Relaxed structures: Fddd Sc2S3(001) on Fd-3m Si(100)

3 cells of Sc2S3(001) on 8 of Si(100), with [010] along [010]; the film is strained by +4.6% and −1.9% in the plane and +0.0% along its normal. The learned potential PET-MAD placed the film on the substrate, for up to three pairs of terminations. DFT then relaxed up to 6 Å on each side of the interface, with the rest of the substrate held and the rest of the film rigid, and the same atoms of each slab alone.

The interface (16 H, 72 S, 48 Sc and 136 Si atoms), relaxed in r2SCAN+rVV10:
272
Lattice="-7.6806 7.6806 0 -3.8403 -11.5209 0 0 0 60.48" pbc="T T F"
H -5.758 -6.021 7.664
H -9.598 -2.181 7.664
H -5.758 -2.181 7.664
H -1.917 -2.181 7.664
H -9.598 1.66 7.664
H -5.758 1.66 7.664
H -1.917 1.659 7.664
H -5.758 5.5 7.664
H -5.766 -7.83 8.814
H -9.606 -3.99 8.814
H -5.766 -3.99 8.814
H -1.926 -3.99 8.814
H -9.606 -0.15 8.814
H -5.766 -0.15 8.814
H -1.926 -0.15 8.814
H -5.766 3.691 8.814
Si -5.761 -9.298 9.038
Si -9.601 -5.457 9.038
Si -5.761 -5.457 9.038
Si -1.92 -5.457 9.038
Si -9.601 -1.617 9.038
Si -5.761 -1.617 9.038
Si -1.92 -1.617 9.038
Si -5.761 2.223 9.038
Si -3.842 -9.625 10.329
Si -7.682 -5.785 10.329
Si -3.842 -5.785 10.329
Si -7.682 -1.945 10.329
Si -3.842 -1.945 10.329
Si -7.682 1.895 10.329
Si -3.842 1.896 10.329
Si -7.682 5.736 10.329
Si -3.84 -7.703 11.686
Si -7.68 -3.863 11.686
Si -3.84 -3.863 11.686
Si -7.68 -0.022 11.686
Si -3.84 -0.022 11.686
Si -7.68 3.818 11.686
Si -3.84 3.818 11.686
Si -7.68 7.658 11.686
Si -5.761 -7.679 13.042
Si -9.601 -3.838 13.042
Si -5.761 -3.838 13.042
Si -1.921 -3.838 13.042
Si -9.601 0.002 13.042
Si -5.761 0.002 13.042
Si -1.92 0.002 13.042
Si -5.761 3.842 13.042
Si -5.76 -5.76 14.396
Si -1.92 -5.76 14.396
Si -9.601 -1.92 14.396
Si -5.76 -1.92 14.396
Si -1.92 -1.92 14.396
Si -5.76 1.92 14.396
Si -1.92 1.92 14.396
Si -5.76 5.76 14.396
Si -3.84 -9.601 15.754
Si -7.681 -5.76 15.754
Si -3.84 -5.76 15.754
Si -7.681 -1.92 15.754
Si -3.84 -1.92 15.754
Si -7.681 1.92 15.754
Si -3.84 1.92 15.754
Si -7.681 5.76 15.754
Si -3.84 -7.681 17.112
Si -7.681 -3.84 17.112
Si -3.84 -3.84 17.112
Si -7.681 0 17.112
Si -3.84 0 17.112
Si 0 0 17.112
Si -7.681 3.84 17.112
Si -3.84 3.84 17.112
Si -5.76 -7.681 18.469
Si -9.601 -3.84 18.469
Si -5.76 -3.84 18.469
Si -1.92 -3.84 18.469
Si -9.601 0 18.469
Si -5.76 0 18.469
Si -1.92 0 18.469
Si -5.76 3.84 18.469
Si -5.76 -5.76 19.827
Si -1.92 -5.76 19.827
Si -9.601 -1.92 19.827
Si -5.76 -1.92 19.827
Si -1.92 -1.92 19.827
Si -5.76 1.92 19.827
Si -1.92 1.92 19.827
Si -5.76 5.76 19.827
Si -3.84 -9.601 21.185
Si -7.681 -5.76 21.185
Si -3.84 -5.76 21.185
Si -7.681 -1.92 21.185
Si -3.84 -1.92 21.185
Si -7.681 1.92 21.185
Si -3.84 1.92 21.185
Si -7.681 5.76 21.185
Si -3.84 -7.681 22.543
Si -7.681 -3.84 22.543
Si -3.84 -3.84 22.543
Si -7.681 0 22.543
Si -3.84 0 22.543
Si 0 0 22.543
Si -7.681 3.84 22.543
Si -3.84 3.84 22.543
Si -5.76 -7.681 23.9
Si -9.601 -3.84 23.9
Si -5.76 -3.84 23.9
Si -1.92 -3.84 23.9
Si -9.601 0 23.9
Si -5.76 0 23.9
Si -1.92 0 23.9
Si -5.76 3.84 23.9
Si -5.76 -5.76 25.258
Si -1.92 -5.76 25.258
Si -9.601 -1.92 25.258
Si -5.76 -1.92 25.258
Si -1.92 -1.92 25.258
Si -5.76 1.92 25.258
Si -1.92 1.92 25.258
Si -5.76 5.76 25.258
Si -3.839 -9.595 26.539
Si -7.682 -5.758 26.526
Si -3.84 -1.931 26.613
Si -7.697 1.915 26.589
Si -3.836 1.881 26.649
Si -3.826 -5.74 26.671
Si -7.669 -1.881 26.68
Si -7.69 5.716 26.684
Si -3.834 -11.455 27.914
Si -3.812 -7.746 27.934
Si -7.661 -7.628 27.877
Si -7.669 -3.913 27.915
Si -3.833 -0.071 28.04
Si -3.799 -3.782 28.061
Si -7.661 0.106 28.057
Si -7.726 3.722 28.065
Si -5.76 -7.753 29.236
Si -9.596 -3.862 29.252
Si -5.801 -3.83 29.317
Si -1.856 0.079 29.339
Si -5.691 3.816 29.262
Si -9.645 0.05 29.377
Si -5.739 0.01 29.487
Si -1.953 -3.955 29.586
Si -5.126 -5.818 30.44
Si -8.976 -1.954 30.471
Si -6.539 -1.981 30.549
Si -1.013 -1.871 30.465
Si -6.231 5.742 30.488
Si -4.762 2.021 30.564
Si -2.299 1.965 30.726
Si -2.694 -5.91 30.864
Sc -4.253 -7.952 32.501
S -6.094 -6.124 32.517
S -10.077 -2.101 32.486
S -1.144 -1.181 32.649
S -5.189 2.832 32.649
S -3.836 -3.411 32.74
S -7.385 0.214 32.777
Sc -6.921 4.749 32.834
Sc -5.607 -1.642 32.978
S -5.493 -9.312 34.343
Sc -7.418 -7.521 34.328
S -9.465 -5.481 34.447
Sc -11.323 -3.582 34.4
Sc -8.802 -0.901 34.432
S -3.08 -6.76 34.459
Sc -4.929 -4.817 34.467
Sc -2.441 -2.37 34.495
S -8.184 3.432 34.544
S -6.903 -2.959 34.577
S -4.294 -0.305 34.612
Sc -6.26 1.473 34.554
Sc -4.314 -8.062 36.232
S -6.198 -6.286 36.153
S -10.165 -2.197 36.179
S -1.024 -1.09 36.207
S -4.982 2.985 36.188
S -3.777 -3.497 36.327
S -7.461 0.162 36.33
Sc -6.882 4.749 36.295
Sc -5.606 -1.659 36.355
Sc -7.522 -7.415 38.148
Sc -2.401 -2.294 38.148
Sc -8.802 -1.014 38.148
S -5.661 -9.223 38.176
S -2.985 -6.886 38.173
S -9.386 -5.606 38.173
S -6.941 -2.822 38.176
S -4.265 -0.486 38.173
S -8.221 3.578 38.176
Sc -8.164 -4.215 39.922
Sc -3.044 0.905 39.922
Sc -9.444 2.185 39.922
Sc -4.321 -8.057 40.008
S -6.26 -6.151 39.965
S -3.658 -3.557 39.966
S -10.059 -2.277 39.966
Sc -5.601 -1.657 40.008
S -1.14 -1.031 39.965
S -7.54 0.249 39.965
S -4.939 2.844 39.966
Sc -6.882 4.743 40.008
S -5.719 -9.279 41.755
Sc -7.523 -7.412 41.782
S -2.93 -6.83 41.756
S -9.33 -5.55 41.756
S -6.999 -2.878 41.755
Sc -2.403 -2.291 41.782
Sc -8.803 -1.011 41.782
S -4.21 -0.429 41.756
S -8.28 3.522 41.755
S -6.361 -6.077 43.689
Sc -8.164 -4.212 43.663
S -3.566 -3.629 43.69
S -9.967 -2.349 43.69
S -1.241 -0.956 43.689
S -7.642 0.324 43.689
Sc -3.043 0.908 43.663
Sc -9.444 2.188 43.663
S -4.846 2.771 43.69
Sc -4.962 -4.857 45.436
Sc -11.362 -3.577 45.436
Sc -6.242 1.543 45.436
S -5.619 -9.351 45.479
Sc -7.524 -7.414 45.523
S -3.021 -6.755 45.482
S -9.421 -5.475 45.482
S -6.899 -2.95 45.479
Sc -2.404 -2.294 45.523
Sc -8.804 -1.014 45.523
S -4.301 -0.355 45.482
S -8.179 3.45 45.479
S -6.301 -6.022 47.27
Sc -8.163 -4.212 47.296
S -3.628 -3.685 47.27
S -10.028 -2.405 47.27
S -1.181 -0.902 47.27
S -7.581 0.378 47.27
Sc -3.042 0.909 47.296
Sc -9.443 2.189 47.296
S -4.908 2.715 47.27
Sc -4.964 -4.856 49.111
Sc -11.365 -3.576 49.111
Sc -6.244 1.545 49.111
S -5.526 -9.453 49.199
S -3.117 -6.655 49.2
S -9.518 -5.375 49.2
S -6.807 -3.053 49.199
S -4.397 -0.254 49.2
S -8.087 3.348 49.199
S -6.252 -6.169 50.932
S -3.673 -3.54 50.93
S -10.073 -2.259 50.93
S -1.132 -1.048 50.932
S -7.532 0.232 50.932
S -4.953 2.861 50.93
Sc -4.324 -8.053 51.032
Sc -5.604 -1.653 51.032
Sc -6.884 4.748 51.032
Sc -8.166 -4.214 51.059
Sc -3.045 0.906 51.059
Sc -9.446 2.186 51.059
Sc -4.963 -4.854 52.512
Sc -11.363 -3.574 52.512
Sc -6.243 1.547 52.512
S -5.403 -9.518 52.801
S -3.241 -6.593 52.805
S -9.642 -5.313 52.805
S -6.684 -3.118 52.801
S -4.521 -0.192 52.805
S -7.964 3.283 52.801

The strained slab of Fddd Sc2S3(001) alone (72 S and 48 Sc atoms), relaxed in r2SCAN+rVV10:
120
Lattice="-7.6806 7.6806 0 -3.8403 -11.5209 0 0 0 33.6" pbc="T T F"
S -6.044 -6.336 6.72
S -3.883 -3.411 6.718
S -10.283 -2.131 6.718
S -0.924 -1.216 6.72
S -7.324 0.064 6.72
S -5.163 2.989 6.718
Sc -4.323 -8.073 7.01
Sc -5.603 -1.672 7.01
Sc -6.884 4.728 7.01
Sc -7.524 -7.434 8.462
Sc -4.964 -4.873 8.49
Sc -11.365 -3.593 8.49
Sc -2.404 -2.313 8.462
Sc -8.805 -1.033 8.462
Sc -6.244 1.528 8.49
S -5.611 -9.389 8.591
S -3.033 -6.76 8.592
S -9.433 -5.479 8.592
S -6.891 -2.988 8.591
S -4.313 -0.359 8.592
S -8.171 3.412 8.591
S -6.167 -6.272 10.323
S -3.758 -3.474 10.322
S -10.158 -2.193 10.322
S -1.046 -1.152 10.323
S -7.447 0.128 10.323
S -5.038 2.927 10.322
Sc -4.324 -8.075 10.411
Sc -5.604 -1.674 10.411
Sc -6.884 4.726 10.411
Sc -7.523 -7.432 12.225
Sc -2.402 -2.311 12.225
Sc -8.803 -1.031 12.225
S -5.662 -9.24 12.253
S -2.986 -6.903 12.25
S -9.386 -5.623 12.25
S -6.942 -2.839 12.253
S -4.266 -0.503 12.25
S -8.222 3.561 12.253
S -6.261 -6.168 14.042
Sc -8.165 -4.232 13.999
S -3.659 -3.574 14.043
S -10.06 -2.293 14.043
S -1.141 -1.048 14.042
S -7.541 0.232 14.042
Sc -3.045 0.888 13.999
Sc -9.445 2.168 13.999
S -4.939 2.827 14.043
Sc -4.322 -8.074 14.085
Sc -5.603 -1.674 14.085
Sc -6.883 4.727 14.085
S -5.72 -9.296 15.832
S -2.931 -6.847 15.833
S -9.331 -5.567 15.833
S -7 -2.895 15.832
S -4.211 -0.446 15.833
S -8.28 3.505 15.832
Sc -7.524 -7.429 15.859
Sc -2.404 -2.308 15.859
Sc -8.804 -1.028 15.859
Sc -8.165 -4.229 17.74
Sc -3.044 0.891 17.74
Sc -9.445 2.171 17.74
S -6.362 -6.094 17.766
S -3.567 -3.646 17.767
S -9.968 -2.366 17.767
S -1.242 -0.973 17.766
S -7.643 0.307 17.766
S -4.848 2.755 17.767
Sc -4.963 -4.874 19.513
Sc -11.363 -3.594 19.513
Sc -6.243 1.526 19.513
S -5.62 -9.368 19.556
Sc -7.525 -7.431 19.601
S -3.022 -6.772 19.559
S -9.422 -5.492 19.559
S -6.9 -2.967 19.556
Sc -2.405 -2.311 19.601
Sc -8.805 -1.031 19.601
S -4.302 -0.372 19.559
S -8.18 3.433 19.556
S -6.302 -6.039 21.347
S -3.629 -3.702 21.348
S -10.029 -2.422 21.348
S -1.181 -0.919 21.347
S -7.582 0.361 21.347
S -4.909 2.698 21.348
Sc -8.164 -4.229 21.373
Sc -3.043 0.892 21.373
Sc -9.444 2.172 21.373
Sc -4.965 -4.873 23.188
Sc -11.366 -3.592 23.188
Sc -6.245 1.528 23.188
S -5.527 -9.47 23.276
S -3.118 -6.672 23.277
S -9.519 -5.392 23.277
S -6.808 -3.069 23.276
S -4.399 -0.271 23.277
S -8.088 3.331 23.276
S -6.253 -6.186 25.009
S -3.674 -3.556 25.007
S -10.075 -2.276 25.007
S -1.133 -1.065 25.009
S -7.533 0.215 25.009
S -4.954 2.844 25.007
Sc -4.325 -8.07 25.109
Sc -8.167 -4.231 25.137
Sc -5.605 -1.67 25.109
Sc -3.046 0.889 25.137
Sc -9.447 2.169 25.137
Sc -6.885 4.731 25.109
Sc -4.964 -4.871 26.589
Sc -11.364 -3.591 26.589
Sc -6.244 1.53 26.589
S -5.404 -9.535 26.878
S -3.242 -6.61 26.882
S -9.643 -5.33 26.882
S -6.685 -3.135 26.878
S -4.522 -0.209 26.882
S -7.965 3.266 26.878
